Relaxed structures from a DFT study of these cases:
- Ru (P63/mmc)
- pseudomorphic Ru on Rh(100)

They can include metastable forms and reference structures, such as a clean host or a free molecule. Learned potentials proposed many of the starting structures, and made any amorphous part.

Whole layers (Rh9Ru, net moment 0.5 μB), relaxed in r2SCAN+rVV10 with the first 2 atoms held:
10
Lattice="2.6787 0 0 0 2.6787 0 0 0 37.2" pbc="T T F"
Rh 0 0 2
Rh 1.339 1.339 3.894
Rh 0 0 5.779
Rh 1.339 1.339 7.686
Rh 0 0 9.577
Rh 1.339 1.339 11.469
Rh 0 0 13.363
Rh 1.339 1.339 15.243
Rh 0 0 17.204
Ru 1.339 1.339 18.986

Whole layers (Rh9Ru), relaxed in PBEsol with the first 2 atoms held:
10
Lattice="2.673 0 0 0 2.673 0 0 0 37.1215" pbc="T T F"
Rh 0 0 1.996
Rh 1.337 1.337 3.886
Rh 0 0 5.766
Rh 1.337 1.337 7.669
Rh 0 0 9.556
Rh 1.337 1.337 11.443
Rh 0 0 13.333
Rh 1.337 1.337 15.211
Rh 0 0 17.163
Ru 1.337 1.337 18.935

Whole layers (Rh9Ru), relaxed in rev-vdW-DF2 with the first 2 atoms held:
10
Lattice="2.6953 0 0 0 2.6953 0 0 0 37.4306" pbc="T T F"
Rh 0 0 2.012
Rh 1.348 1.348 3.918
Rh 0 0 5.814
Rh 1.348 1.348 7.732
Rh 0 0 9.635
Rh 1.348 1.348 11.538
Rh 0 0 13.443
Rh 1.348 1.348 15.338
Rh 0 0 17.306
Ru 1.348 1.348 19.093

Whole layers (Rh9Ru), relaxed in RPBE with the first 2 atoms held:
10
Lattice="2.725 0 0 0 2.725 0 0 0 37.8443" pbc="T T F"
Rh 0 0 2.035
Rh 1.363 1.363 3.961
Rh 0 0 5.877
Rh 1.363 1.363 7.817
Rh 0 0 9.741
Rh 1.363 1.363 11.665
Rh 0 0 13.592
Rh 1.363 1.363 15.505
Rh 0 0 17.502
Ru 1.363 1.363 19.295

Whole layers (Rh9Ru2), relaxed in r2SCAN+rVV10 with the first 2 atoms held:
11
Lattice="2.6787 0 0 0 2.6787 0 0 0 37.2" pbc="T T F"
Rh 0 0 2
Rh 1.339 1.339 3.894
Rh 2.678 2.678 5.781
Rh 1.339 1.339 7.687
Rh 2.678 2.678 9.578
Rh 1.339 1.339 11.471
Rh 2.678 2.678 13.37
Rh 1.338 1.338 15.258
Rh 2.678 2.678 17.165
Ru 1.338 1.338 19.098
Ru 2.678 2.678 20.83

Whole layers (Rh9Ru2), relaxed in PBEsol with the first 2 atoms held:
11
Lattice="2.673 0 0 0 2.673 0 0 0 37.1215" pbc="T T F"
Rh 0 0 1.996
Rh 1.337 1.337 3.886
Rh 0 0 5.767
Rh 1.337 1.337 7.668
Rh 0.001 0.001 9.556
Rh 1.337 1.337 11.443
Rh 0.001 0.001 13.338
Rh 1.337 1.337 15.221
Rh 0.001 0.001 17.123
Ru 1.337 1.337 19.049
Ru 0.001 0.001 20.78

Whole layers (Rh9Ru2), relaxed in rev-vdW-DF2 with the first 2 atoms held:
11
Lattice="2.6953 0 0 0 2.6953 0 0 0 37.4306" pbc="T T F"
Rh 0 0 2.012
Rh 1.348 1.348 3.918
Rh 0 0 5.815
Rh 1.348 1.348 7.732
Rh 0 0 9.635
Rh 1.348 1.348 11.538
Rh 0 0 13.448
Rh 1.347 1.347 15.348
Rh 0 0 17.266
Ru 1.347 1.347 19.206
Ru 0 0 20.948

Whole layers (Rh9Ru2), relaxed in RPBE with the first 2 atoms held:
11
Lattice="2.725 0 0 0 2.725 0 0 0 37.8443" pbc="T T F"
Rh 0 0 2.035
Rh 1.363 1.363 3.961
Rh 0 0 5.878
Rh 1.362 1.362 7.818
Rh 2.724 2.724 9.742
Rh 1.362 1.362 11.667
Rh 2.724 2.724 13.598
Rh 1.361 1.361 15.518
Rh 2.724 2.724 17.459
Ru 1.361 1.361 19.422
Ru 2.724 2.724 21.165

Whole layers (Rh9Ru3), relaxed in r2SCAN+rVV10 with the first 2 atoms held:
12
Lattice="2.6787 0 0 0 2.6787 0 0 0 37.2" pbc="T T F"
Rh 0 0 2
Rh 1.339 1.339 3.894
Rh 2.678 2.678 5.779
Rh 1.339 1.339 7.686
Rh 2.678 2.678 9.575
Rh 1.338 1.338 11.468
Rh 2.677 2.677 13.364
Rh 1.337 1.337 15.25
Rh 2.676 2.676 17.187
Ru 1.337 1.337 19.035
Ru 2.676 2.676 20.968
Ru 1.337 1.337 22.735

Whole layers (Rh9Ru3), relaxed in PBEsol with the first 2 atoms held:
12
Lattice="2.673 0 0 0 2.673 0 0 0 37.1215" pbc="T T F"
Rh 0 0 1.996
Rh 1.337 1.337 3.886
Rh 0 0 5.767
Rh 1.336 1.336 7.669
Rh 0 0 9.555
Rh 1.336 1.336 11.443
Rh 2.673 2.673 13.336
Rh 1.336 1.336 15.217
Rh 2.673 2.673 17.149
Ru 1.336 1.336 18.994
Ru 2.672 2.672 20.921
Ru 1.336 1.336 22.685

Whole layers (Rh9Ru3), relaxed in rev-vdW-DF2 with the first 2 atoms held:
12
Lattice="2.6953 0 0 0 2.6953 0 0 0 37.4306" pbc="T T F"
Rh 0 0 2.012
Rh 1.348 1.348 3.918
Rh 0 0 5.814
Rh 1.347 1.347 7.732
Rh 0 0 9.634
Rh 1.347 1.347 11.538
Rh 2.695 2.695 13.446
Rh 1.347 1.347 15.344
Rh 2.695 2.695 17.292
Ru 1.347 1.347 19.151
Ru 2.695 2.695 21.087
Ru 1.347 1.347 22.866

Whole layers (Rh9Ru3), relaxed in RPBE with the first 2 atoms held:
12
Lattice="2.725 0 0 0 2.725 0 0 0 37.8443" pbc="T T F"
Rh 0 0 2.035
Rh 1.363 1.363 3.961
Rh 2.723 2.723 5.876
Rh 1.359 1.359 7.816
Rh 2.72 2.72 9.738
Rh 1.356 1.356 11.663
Rh 2.718 2.718 13.592
Rh 1.355 1.355 15.509
Rh 2.716 2.716 17.483
Ru 1.354 1.354 19.353
Ru 2.716 2.716 21.312
Ru 1.354 1.354 23.09

Whole layers (Rh9Ru), relaxed in r2SCAN+rVV10 with the first 2 atoms held:
10
Lattice="2.6787 0 0 0 2.6787 0 0 0 37.2" pbc="T T F"
Rh 0 0 2
Rh 1.339 1.339 3.894
Rh 0 0 5.778
Rh 1.339 1.339 7.685
Rh 0 0 9.579
Rh 1.339 1.339 11.468
Rh 0 0 13.347
Rh 1.339 1.339 15.287
Ru 0 0 17.159
Rh 1.339 1.339 18.934

Whole layers (Rh9Ru), relaxed in PBEsol with the first 2 atoms held:
10
Lattice="2.673 0 0 0 2.673 0 0 0 37.1215" pbc="T T F"
Rh 0 0 1.996
Rh 1.337 1.337 3.886
Rh 0 0 5.766
Rh 1.337 1.337 7.668
Rh 0 0 9.558
Rh 1.337 1.337 11.443
Rh 0 0 13.318
Rh 1.337 1.337 15.252
Ru 0 0 17.122
Rh 1.337 1.337 18.891

Whole layers (Rh9Ru), relaxed in rev-vdW-DF2 with the first 2 atoms held:
10
Lattice="2.6953 0 0 0 2.6953 0 0 0 37.4306" pbc="T T F"
Rh 0 0 2.012
Rh 1.348 1.348 3.918
Rh 0 0 5.814
Rh 1.348 1.348 7.732
Rh 0 0 9.637
Rh 1.348 1.348 11.539
Rh 0 0 13.43
Rh 1.348 1.348 15.381
Ru 0 0 17.262
Rh 1.348 1.348 19.047

Whole layers (Rh9Ru), relaxed in RPBE with the first 2 atoms held:
10
Lattice="2.725 0 0 0 2.725 0 0 0 37.8443" pbc="T T F"
Rh 0 0 2.035
Rh 1.363 1.363 3.961
Rh 0 0 5.876
Rh 1.363 1.363 7.817
Rh 0 0 9.744
Rh 1.363 1.363 11.666
Rh 0 0 13.577
Rh 1.363 1.363 15.554
Ru 0 0 17.45
Rh 1.363 1.363 19.247
